Relaxed structures from a DFT study of these cases:
- MoCl5 adsorbed on a full inhibitor layer of 1-hexene (bound by BuCHCH2 → C6H11* + ½ H2; 3.4 per nm²) on bare W(110)
- the reaction MoCl5 → MoCl4* + Cl* at a full inhibitor layer of 1-hexene (bound by BuCHCH2 → C6H11* + ½ H2; 3.4 per nm²) on bare W(110)
- the reaction MoCl5 → MoCl5* (between the inhibitors) at a full inhibitor layer of 1-hexene (bound by BuCHCH2 → C6H11* + ½ H2; 3.4 per nm²) on bare W(110)
- MoCl5 adsorbed on a full inhibitor layer of 1-hexene (bound by BuCHCH2 → C6H11* + ½ H2; 3.4 per nm²), less one molecule per cell, on bare W(110)
- the reaction MoCl5 → MoCl4* + Cl* at a full inhibitor layer of 1-hexene (bound by BuCHCH2 → C6H11* + ½ H2; 3.4 per nm²), less one molecule per cell, on bare W(110)

They can include metastable forms and reference structures, such as a clean host or a free molecule. Learned potentials proposed many of the starting structures, and made any amorphous part.

A slab (C24Cl5H44MoW84, net moment 1.2 μB), relaxed in r2SCAN+rVV10 with the first 42 atoms held:
158
Lattice="12.9382 0 0 -5.9863 11.47 0 0 0 27.5" pbc="T T F"
W 3.862 0.273 6
W 11.586 0.819 6
W 6.373 1.365 6
W 1.159 1.912 6
W 8.883 2.458 6
W 3.669 3.004 6
W -1.545 3.55 6
W 6.179 4.096 6
W 0.965 4.643 6
W 8.69 5.189 6
W 3.476 5.735 6
W -1.738 6.281 6
W 5.986 6.827 6
W 0.772 7.374 6
W 8.497 7.92 6
W 3.283 8.466 6
W -1.931 9.012 6
W 5.793 9.558 6
W 0.579 10.104 6
W -4.635 10.651 6
W 3.09 11.197 6
W 0 0 8.235
W 7.724 0.546 8.235
W 2.51 1.092 8.235
W 10.235 1.639 8.235
W 5.021 2.185 8.235
W -0.193 2.731 8.235
W 7.531 3.277 8.235
W 2.317 3.823 8.235
W 10.042 4.37 8.235
W 4.828 4.916 8.235
W -0.386 5.462 8.235
W 7.338 6.008 8.235
W 2.124 6.554 8.235
W -3.09 7.101 8.235
W 4.635 7.647 8.235
W -0.579 8.193 8.235
W 7.145 8.739 8.235
W 1.931 9.285 8.235
W -3.283 9.832 8.235
W 4.441 10.378 8.235
W -0.772 10.924 8.235
W 0.955 4.655 10.437
W 3.474 5.721 10.424
W -1.738 6.274 10.446
W -1.929 9.019 10.434
W 3.875 0.29 10.469
W 11.572 0.803 10.492
W 6.374 1.365 10.499
W 1.136 1.909 10.463
W 8.882 2.434 10.503
W 3.657 2.991 10.46
W -1.553 3.548 10.497
W 6.168 4.082 10.459
W 8.674 5.181 10.485
W 6.003 6.845 10.474
W 0.773 7.37 10.473
W 8.495 7.904 10.474
W 3.289 8.481 10.502
W 5.816 9.578 10.483
W 0.586 10.113 10.509
W -4.638 10.642 10.467
W 3.089 11.206 10.501
W 4.778 4.959 12.547
W 2.471 1.044 12.647
W -0.163 2.755 12.593
W 2.289 3.851 12.593
W 10.075 4.405 12.646
W -3.104 7.062 12.619
W 4.669 7.599 12.57
W -0.581 8.194 12.594
W -3.21 9.844 12.555
W 0.019 0.023 12.693
W 7.429 3.254 12.67
W 7.312 5.949 12.733
W 2.122 6.592 12.655
W 2.054 9.255 12.741
W 4.492 10.348 12.744
W -0.749 10.869 12.678
W 7.714 0.591 12.76
W 10.179 1.642 12.771
W 4.882 2.213 12.762
W -0.404 5.443 12.753
W 7.22 8.671 12.773
C 3.875 3.77 14.306
C -3.852 8.553 14.289
C 0.25 6.974 14.376
H 0.73 0.197 14.512
H 2.421 1.804 14.477
H 2.743 3.946 14.539
C 1.618 7.535 14.557
H -3.287 7.593 14.585
H -0.525 7.826 14.553
C 11.382 0.089 14.671
C 3.486 1.386 14.681
H -3.211 9.399 14.65
H 4.388 4.637 14.767
H 7.786 6.549 14.846
C 7.032 7.365 14.808
H 1.496 8.616 14.793
C 3.575 9.754 14.83
H 10.673 0.866 14.949
C 4.322 2.517 14.916
Cl 10.123 3.217 14.861
Cl 7.157 4.303 14.897
C 7.759 8.601 14.894
C 4.92 10.224 14.915
Cl 0.537 11.387 14.889
C -0.23 5.718 14.979
H -0.325 2.567 15.078
C -0.173 0.4 15.214
Mo 7.99 2.07 15.154
H 3.513 8.734 15.188
H 2.803 10.393 15.236
H 5.672 9.535 15.251
H 0.605 5.138 15.379
H 5.297 6.24 15.371
H 2.228 7.112 15.366
H -2.276 6.16 15.528
H -1.822 10.961 15.517
H 7.548 9.346 15.649
H -3.537 11.22 15.551
C 3.408 0.257 15.7
H 5.024 2.544 15.743
C 0.067 1.8 15.772
H 1.145 1.971 15.803
C 5.886 7.073 15.759
H 5.195 7.915 15.824
C -1.341 5.843 16.006
H 7.007 11.142 16.001
H -1.549 4.855 16.426
Cl 9.183 0.74 16.736
H -0.794 7.797 16.756
H 7.103 5.941 17.149
C 3.49 0.696 17.162
H 11.367 1.922 17.21
C -0.489 2.029 17.17
Cl 6.705 2.462 17.232
C 6.342 6.726 17.187
C -1.015 6.798 17.154
H 2.802 1.531 17.34
H 4.493 1.07 17.379
H -0.224 3.03 17.518
H 7.788 8.311 17.584
H 5.486 6.284 17.707
H -0.099 6.464 17.657
H -3.07 7.254 17.661
H -0.053 1.309 17.869
H -2.154 10.164 17.919
H -3.854 10.64 17.911
C 6.856 7.914 17.991
H 6.123 8.727 18.01
C -2.836 11.003 18.085
C -2.162 6.889 18.151
H -2.394 5.909 18.575
H -1.933 7.566 18.975
H 7.055 7.623 19.023
H -2.76 11.289 19.135

A slab (C24H44W84), relaxed in r2SCAN+rVV10 with the first 42 atoms held:
152
Lattice="12.9382 0 0 -5.9863 11.47 0 0 0 27.5" pbc="T T F"
W 3.862 0.273 6
W 11.586 0.819 6
W 6.373 1.365 6
W 1.159 1.912 6
W 8.883 2.458 6
W 3.669 3.004 6
W -1.545 3.55 6
W 6.179 4.096 6
W 0.965 4.643 6
W 8.69 5.189 6
W 3.476 5.735 6
W -1.738 6.281 6
W 5.986 6.827 6
W 0.772 7.374 6
W 8.497 7.92 6
W 3.283 8.466 6
W -1.931 9.012 6
W 5.793 9.558 6
W 0.579 10.104 6
W -4.635 10.651 6
W 3.09 11.197 6
W 0 0 8.235
W 7.724 0.546 8.235
W 2.51 1.092 8.235
W 10.235 1.639 8.235
W 5.021 2.185 8.235
W -0.193 2.731 8.235
W 7.531 3.277 8.235
W 2.317 3.823 8.235
W 10.042 4.37 8.235
W 4.828 4.916 8.235
W -0.386 5.462 8.235
W 7.338 6.008 8.235
W 2.124 6.554 8.235
W -3.09 7.101 8.235
W 4.635 7.647 8.235
W -0.579 8.193 8.235
W 7.145 8.739 8.235
W 1.931 9.285 8.235
W -3.283 9.832 8.235
W 4.441 10.378 8.235
W -0.772 10.924 8.235
W 3.871 0.282 10.487
W 11.58 0.806 10.486
W 6.371 1.361 10.458
W 1.159 1.913 10.475
W 8.877 2.459 10.477
W 3.663 2.995 10.465
W -1.543 3.555 10.479
W 6.185 4.084 10.479
W 0.975 4.662 10.458
W 8.694 5.188 10.477
W 3.477 5.728 10.454
W -1.736 6.284 10.457
W 5.989 6.844 10.483
W 0.76 7.364 10.478
W 8.493 7.907 10.471
W 3.286 8.458 10.502
W -1.934 9.01 10.464
W 5.793 9.562 10.469
W 0.574 10.106 10.482
W -4.649 10.645 10.485
W 3.09 11.205 10.474
W 7.745 0.56 12.641
W -0.159 2.756 12.615
W 2.335 3.792 12.625
W 10.032 4.373 12.642
W 4.816 4.921 12.593
W -3.12 7.097 12.625
W 1.922 9.306 12.616
W -3.281 9.816 12.607
W -0.001 0.031 12.69
W 2.507 1.016 12.675
W 10.291 1.698 12.669
W 5.036 2.188 12.727
W 7.553 3.279 12.651
W -0.398 5.426 12.712
W 7.289 5.943 12.685
W 4.637 7.607 12.674
W -0.534 8.182 12.668
W 7.146 8.731 12.729
W 4.421 10.381 12.733
W -0.799 10.881 12.667
W 2.114 6.586 12.766
C 3.977 3.631 14.319
C -4.041 8.491 14.336
C 2.7 10.668 14.35
C 10.912 0.312 14.538
C 0.402 6.679 14.506
H 8.154 0.197 14.605
C 4.071 1.165 14.592
H 2.857 3.645 14.607
C 6.687 7.386 14.57
H -3.513 7.511 14.612
H 0.247 0.266 14.705
H 2.924 1.209 14.682
H 10.333 1.305 14.651
H 4.434 4.559 14.738
H 7.27 6.395 14.678
H -0.177 7.64 14.718
H -0.929 10.602 14.714
H 4.499 7.008 14.771
H -3.443 9.333 14.765
H 2.1 9.855 14.818
C 4.667 2.454 14.865
C -0.354 5.446 14.898
C 1.843 6.796 14.91
C 7.528 8.527 14.862
C 4.076 10.65 14.867
H -0.625 2.566 15.244
C 12.225 0.422 15.299
H 0.346 4.709 15.303
H -2.193 6.397 15.434
C 5.403 7.296 15.375
H 2.104 7.745 15.379
C -1.399 11.419 15.351
H 2.169 5.962 15.537
H 5.435 2.595 15.616
H 7.266 9.23 15.645
H 4.334 9.986 15.685
C -1.526 5.626 15.834
H 5.189 8.276 15.807
H -2.26 10.883 15.767
H -2.125 4.703 15.855
H 6.473 0.714 16.041
C -0.514 1.766 15.994
H 6.29 11.079 16.034
H 5.759 5.29 16.073
H 0.515 1.829 16.363
H 0.45 9.67 16.377
C 5.602 0.2 16.459
C 5.491 6.261 16.503
H 10.404 1.993 16.765
H 4.505 6.148 16.964
C 11.435 1.995 17.129
H 7.524 6.716 17.119
C 0.041 10.364 17.117
H 5.16 0.874 17.201
H -0.504 6.916 17.22
C -1.125 6.013 17.258
H -1.327 2.958 17.61
C 6.525 6.645 17.555
H -0.81 9.866 17.589
H -0.489 5.227 17.684
H -2.945 7.072 17.761
H 11.523 1.216 17.891
H 0.802 10.527 17.881
H 6.288 7.613 18.005
C -2.336 6.25 18.149
H 9.963 5.363 18.185
H 6.564 5.903 18.354
H -2.052 6.5 19.173

A slab (C24H44W84), relaxed in r2SCAN+rVV10 with the first 42 atoms held:
152
Lattice="12.9382 0 0 -5.9863 11.47 0 0 0 27.5" pbc="T T F"
W 3.862 0.273 6
W 11.586 0.819 6
W 6.373 1.365 6
W 1.159 1.912 6
W 8.883 2.458 6
W 3.669 3.004 6
W -1.545 3.55 6
W 6.179 4.096 6
W 0.965 4.643 6
W 8.69 5.189 6
W 3.476 5.735 6
W -1.738 6.281 6
W 5.986 6.827 6
W 0.772 7.374 6
W 8.497 7.92 6
W 3.283 8.466 6
W -1.931 9.012 6
W 5.793 9.558 6
W 0.579 10.104 6
W -4.635 10.651 6
W 3.09 11.197 6
W 0 0 8.235
W 7.724 0.546 8.235
W 2.51 1.092 8.235
W 10.235 1.639 8.235
W 5.021 2.185 8.235
W -0.193 2.731 8.235
W 7.531 3.277 8.235
W 2.317 3.823 8.235
W 10.042 4.37 8.235
W 4.828 4.916 8.235
W -0.386 5.462 8.235
W 7.338 6.008 8.235
W 2.124 6.554 8.235
W -3.09 7.101 8.235
W 4.635 7.647 8.235
W -0.579 8.193 8.235
W 7.145 8.739 8.235
W 1.931 9.285 8.235
W -3.283 9.832 8.235
W 4.441 10.378 8.235
W -0.772 10.924 8.235
W -1.734 6.281 10.445
W 3.872 0.284 10.488
W 11.58 0.806 10.485
W 6.374 1.358 10.47
W 1.158 1.911 10.476
W 8.88 2.452 10.474
W 3.662 2.992 10.471
W -1.545 3.548 10.472
W 6.184 4.084 10.485
W 0.973 4.653 10.457
W 8.69 5.189 10.473
W 3.472 5.723 10.455
W 5.989 6.841 10.487
W 0.76 7.371 10.484
W 8.49 7.908 10.475
W 3.284 8.456 10.497
W -1.93 9.006 10.463
W 5.787 9.554 10.46
W 0.569 10.108 10.475
W -4.649 10.643 10.487
W 3.085 11.202 10.482
W -0.159 2.687 12.61
W 7.522 3.296 12.647
W 2.338 3.785 12.626
W 10.003 4.382 12.597
W 4.798 4.943 12.609
W -3.108 7.104 12.615
W 4.585 7.617 12.637
W 1.939 9.272 12.639
W -3.26 9.822 12.603
W 7.749 0.559 12.651
W 2.508 1.007 12.693
W 10.227 1.665 12.694
W 5.026 2.186 12.744
W -0.417 5.397 12.683
W 7.275 5.965 12.691
W -0.533 8.157 12.662
W 4.467 10.401 12.731
W -0.766 10.872 12.664
W -5.955 11.459 12.657
W 2.08 6.516 12.796
W 7.145 8.721 12.764
C 3.959 3.642 14.341
C -3.988 8.508 14.313
C 9.495 0.382 14.525
C 3.403 9.359 14.471
C 4.085 1.169 14.606
H 10.366 2.458 14.592
H 2.839 3.641 14.62
C 0.355 6.545 14.561
H -3.425 7.542 14.587
H 2.267 9.425 14.644
H 8.364 0.373 14.71
H 2.946 1.148 14.724
H 7.523 6.383 14.664
C 6.832 7.309 14.665
H -3.395 9.368 14.717
H -1.101 10.552 14.727
H 4.407 4.574 14.766
H -0.184 7.508 14.793
C 4.653 2.469 14.885
C -0.439 5.317 14.872
C 1.802 6.582 14.942
C 7.609 8.499 14.902
C 4.105 10.556 14.879
H 3.748 8.448 14.952
H 4.771 6.717 15.111
C 10.18 1.53 15.244
H 0.221 4.542 15.271
C 4.711 0.009 15.354
H -2.234 6.345 15.404
H 11.179 1.202 15.538
H 2.093 5.7 15.516
H 2.09 7.485 15.474
H 7.464 2.229 15.556
H 8.363 3.741 15.585
H -2.327 4.62 15.635
C 5.684 7.051 15.63
H 5.699 0.306 15.718
H 5.403 2.604 15.657
H 7.347 9.203 15.686
H 4.86 10.517 15.657
C -1.656 5.484 15.753
H 6.292 5.056 16.107
C 8.152 2.829 16.157
H 5.439 7.984 16.15
H -3.158 10.824 16.163
H -1.602 8.872 16.356
C 9.429 2.069 16.467
C -2.13 10.966 16.515
C 6.04 5.973 16.652
H 10.116 2.717 17.022
H 9.213 1.213 17.117
H 7.637 3.122 17.076
H 4.011 5.361 17.11
C -1.592 9.67 17.105
C -1.346 5.673 17.237
H 6.951 6.27 17.186
H 3.81 0.281 17.277
H -0.655 6.515 17.353
H -0.559 9.787 17.441
H -0.82 4.789 17.617
C 4.908 5.706 17.633
H -3.133 6.813 17.685
H 9.629 5.081 17.949
C -2.614 5.92 18.046
H -2.188 9.337 17.956
H 4.638 6.613 18.181
H 5.183 4.944 18.364
H -2.404 6.061 19.108

A slab (C24Cl5H44MoW84, net moment 1.1 μB), relaxed in r2SCAN+rVV10 with the first 42 atoms held:
158
Lattice="12.9382 0 0 -5.9863 11.47 0 0 0 27.5" pbc="T T F"
W 3.862 0.273 6
W 11.586 0.819 6
W 6.373 1.365 6
W 1.159 1.912 6
W 8.883 2.458 6
W 3.669 3.004 6
W -1.545 3.55 6
W 6.179 4.096 6
W 0.965 4.643 6
W 8.69 5.189 6
W 3.476 5.735 6
W -1.738 6.281 6
W 5.986 6.827 6
W 0.772 7.374 6
W 8.497 7.92 6
W 3.283 8.466 6
W -1.931 9.012 6
W 5.793 9.558 6
W 0.579 10.104 6
W -4.635 10.651 6
W 3.09 11.197 6
W 0 0 8.235
W 7.724 0.546 8.235
W 2.51 1.092 8.235
W 10.235 1.639 8.235
W 5.021 2.185 8.235
W -0.193 2.731 8.235
W 7.531 3.277 8.235
W 2.317 3.823 8.235
W 10.042 4.37 8.235
W 4.828 4.916 8.235
W -0.386 5.462 8.235
W 7.338 6.008 8.235
W 2.124 6.554 8.235
W -3.09 7.101 8.235
W 4.635 7.647 8.235
W -0.579 8.193 8.235
W 7.145 8.739 8.235
W 1.931 9.285 8.235
W -3.283 9.832 8.235
W 4.441 10.378 8.235
W -0.772 10.924 8.235
W 3.47 5.722 10.447
W 3.875 0.293 10.464
W 11.578 0.808 10.492
W 6.379 1.374 10.494
W 1.139 1.916 10.459
W 8.881 2.439 10.509
W 3.662 2.989 10.463
W -1.55 3.56 10.493
W 6.166 4.078 10.466
W 0.963 4.671 10.454
W 8.67 5.19 10.481
W -1.737 6.283 10.453
W 5.996 6.837 10.48
W 0.747 7.359 10.463
W 8.497 7.905 10.466
W 3.29 8.452 10.484
W -1.923 9.009 10.463
W 5.81 9.56 10.456
W 0.586 10.126 10.484
W -4.643 10.647 10.471
W 3.098 11.223 10.488
W 2.463 1.034 12.648
W -0.146 2.777 12.585
W 2.322 3.804 12.592
W 10.077 4.427 12.615
W 4.792 4.912 12.553
W -3.107 7.108 12.642
W 4.647 7.586 12.615
W -0.594 8.188 12.642
W 1.968 9.252 12.557
W -3.279 9.836 12.553
W 12.92 0.022 12.694
W 7.443 3.23 12.696
W 7.323 5.957 12.72
W 7.17 8.698 12.737
W 4.462 10.34 12.673
W -0.716 10.915 12.65
W 7.806 0.564 12.816
W 10.271 1.699 12.791
W 4.926 2.137 12.824
W -0.361 5.482 12.803
W 2.139 6.561 12.762
C 3.896 3.698 14.318
C -3.958 8.577 14.32
C 2.871 10.432 14.297
C 11.107 0.105 14.489
H 2.386 1.746 14.489
H 2.758 3.835 14.522
H -3.421 7.61 14.635
H 2.293 11.412 14.639
H 0.434 0.137 14.713
H 10.47 1.003 14.694
C 3.459 1.326 14.702
C 6.861 7.444 14.735
H -3.353 9.423 14.71
Cl 10.159 3.323 14.835
H 4.388 4.563 14.801
C 0.721 6.49 14.829
H 7.585 6.612 14.826
Cl -0.367 9.6 14.752
H 2.312 9.589 14.757
C 4.253 10.429 14.797
Cl 7.153 4.443 14.867
C 7.62 8.652 14.865
C 4.306 2.445 14.95
C -0.264 5.435 15.049
C 2.167 6.444 14.966
H 0.314 7.465 15.04
H 4.962 6.495 15.122
Mo 8.038 2.258 15.186
C 12.399 0.269 15.295
H -0.315 2.406 15.281
H -2.236 10.737 15.253
H 0.183 4.502 15.4
H 2.566 5.547 15.429
H 2.582 7.34 15.429
H -2.402 5.656 15.499
C 5.629 7.233 15.588
H 5.06 8.162 15.624
H 7.375 9.409 15.594
H 4.521 9.778 15.618
C 3.366 0.179 15.696
H 4.981 2.472 15.793
C -1.429 5.895 15.935
H -3.686 11.455 15.861
C -0.43 1.606 16.027
H -1.411 6.99 16.005
H 6.46 10.924 16.024
H 11.553 1.779 16.523
H 1.666 1.846 16.602
Cl 9.203 0.867 16.779
H 5.131 0.404 16.906
C 4.05 0.337 17.046
H 6.425 5.819 17.027
C 5.912 6.784 17.031
C 0.684 1.718 17.056
Cl 6.702 2.541 17.159
H -1.356 4.218 17.276
C -1.384 5.311 17.344
H 3.749 1.272 17.53
H 4.944 6.608 17.513
H 7.723 7.915 17.46
H -1.951 9.681 17.469
H 0.721 0.839 17.705
H 0.509 2.587 17.692
H 9.417 5.402 17.682
H -0.456 5.617 17.841
C 6.712 7.787 17.851
H 6.226 8.769 17.863
C -2.267 10.617 17.938
H -3.343 10.547 18.123
C -2.596 5.736 18.163
H -2.644 6.824 18.259
H 6.802 7.452 18.886
H -1.765 10.691 18.904
H -2.577 5.311 19.167

A slab (C24Cl5H44MoW84, net moment 1.2 μB), relaxed in r2SCAN+rVV10 with the first 42 atoms held:
158
Lattice="12.9382 0 0 -5.9863 11.47 0 0 0 27.5" pbc="T T F"
W 3.862 0.273 6
W 11.586 0.819 6
W 6.373 1.365 6
W 1.159 1.912 6
W 8.883 2.458 6
W 3.669 3.004 6
W -1.545 3.55 6
W 6.179 4.096 6
W 0.965 4.643 6
W 8.69 5.189 6
W 3.476 5.735 6
W -1.738 6.281 6
W 5.986 6.827 6
W 0.772 7.374 6
W 8.497 7.92 6
W 3.283 8.466 6
W -1.931 9.012 6
W 5.793 9.558 6
W 0.579 10.104 6
W -4.635 10.651 6
W 3.09 11.197 6
W 0 0 8.235
W 7.724 0.546 8.235
W 2.51 1.092 8.235
W 10.235 1.639 8.235
W 5.021 2.185 8.235
W -0.193 2.731 8.235
W 7.531 3.277 8.235
W 2.317 3.823 8.235
W 10.042 4.37 8.235
W 4.828 4.916 8.235
W -0.386 5.462 8.235
W 7.338 6.008 8.235
W 2.124 6.554 8.235
W -3.09 7.101 8.235
W 4.635 7.647 8.235
W -0.579 8.193 8.235
W 7.145 8.739 8.235
W 1.931 9.285 8.235
W -3.283 9.832 8.235
W 4.441 10.378 8.235
W -0.772 10.924 8.235
W 0.963 4.66 10.436
W 3.472 5.736 10.444
W -1.734 6.269 10.437
W -1.926 9.007 10.443
W 3.865 0.293 10.458
W 11.585 0.802 10.479
W 6.374 1.378 10.507
W 1.143 1.908 10.471
W 8.869 2.427 10.518
W 3.661 3 10.465
W -1.554 3.541 10.483
W 6.167 4.082 10.478
W 8.677 5.163 10.484
W 6.004 6.836 10.47
W 0.766 7.372 10.474
W 8.492 7.906 10.472
W 3.294 8.459 10.47
W 5.808 9.566 10.502
W 0.585 10.118 10.482
W -4.635 10.643 10.478
W 3.084 11.201 10.482
W -0.17 2.74 12.58
W 2.285 3.836 12.592
W 10.06 4.376 12.63
W 4.77 4.991 12.575
W -3.07 7.054 12.59
W 4.576 7.63 12.61
W -0.549 8.129 12.611
W 1.982 9.326 12.649
W -3.192 9.837 12.576
W -0.776 10.861 12.623
W 2.496 1.041 12.664
W 10.195 1.624 12.712
W -0.415 5.424 12.725
W 7.292 5.974 12.675
W 4.531 10.36 12.683
W -5.936 11.465 12.704
W 7.723 0.611 12.815
W 4.906 2.213 12.784
W 7.437 3.287 12.765
W 2.065 6.584 12.759
W 7.265 8.649 12.788
C 3.838 3.821 14.297
C -3.743 8.452 14.28
H 2.703 3.93 14.54
C 0.369 6.712 14.501
H -3.119 7.504 14.527
C 3.901 9.173 14.544
H 2.482 1.697 14.603
Cl 0.793 10.534 14.579
C 3.597 1.418 14.711
H 4.32 4.728 14.732
H 7.931 6.352 14.664
H -0.181 7.685 14.692
H 4.014 8.078 14.705
H -3.13 9.305 14.67
C 5.446 11.244 14.725
H -5.277 11.31 14.747
C 7.17 7.18 14.767
C 5.148 9.855 14.794
C 4.363 2.609 14.902
Cl 10.444 2.883 14.869
C -0.445 5.531 14.921
C 1.805 6.801 14.898
C 7.899 8.404 14.925
H 10.636 0.438 15
H 5.978 9.221 15.031
Cl 7.47 4.006 15.116
H 3.011 9.499 15.08
Mo 8.27 1.791 15.196
C 12.746 0.226 15.315
H -0.133 1.315 15.272
H 0.217 4.756 15.316
H 2.053 7.73 15.403
H 2.119 5.95 15.508
H -2.85 10.947 15.51
H -2.539 5.419 15.564
H 5.617 5.921 15.558
H 5.105 2.672 15.686
H 7.695 9.081 15.747
C 3.756 0.341 15.765
C 6.16 6.823 15.842
H -1.197 11.466 15.808
C -1.576 5.81 15.91
H -1.716 6.895 16.011
H 5.407 7.601 15.977
Cl 9.242 0.187 16.688
C 6.953 11.264 16.793
Cl 6.635 1.636 16.931
H 7.742 5.98 17.047
H 6.319 10.397 17
H -4.951 10.951 16.955
H 2.323 1.2 17.129
C 3.356 0.841 17.155
H -1.047 4.164 17.184
C 6.842 6.583 17.195
C -1.285 5.228 17.293
H 3.977 1.7 17.419
H 11.546 1.222 17.632
H 0.281 1.796 17.58
H 7.181 7.541 17.605
H -0.386 5.704 17.702
C -0.351 0.922 17.754
H 5.635 4.894 17.801
H 9.611 4.83 17.887
H -3.031 10.323 17.948
C -2.458 5.388 18.248
C 5.91 5.885 18.174
C -2.462 11.223 18.205
H -2.752 6.437 18.342
H 4.991 6.458 18.322
H -1.411 10.936 18.286
H -0.208 0.606 18.789
H 6.382 5.751 19.148
H 3.191 0.089 19.188
H -2.219 5.017 19.246
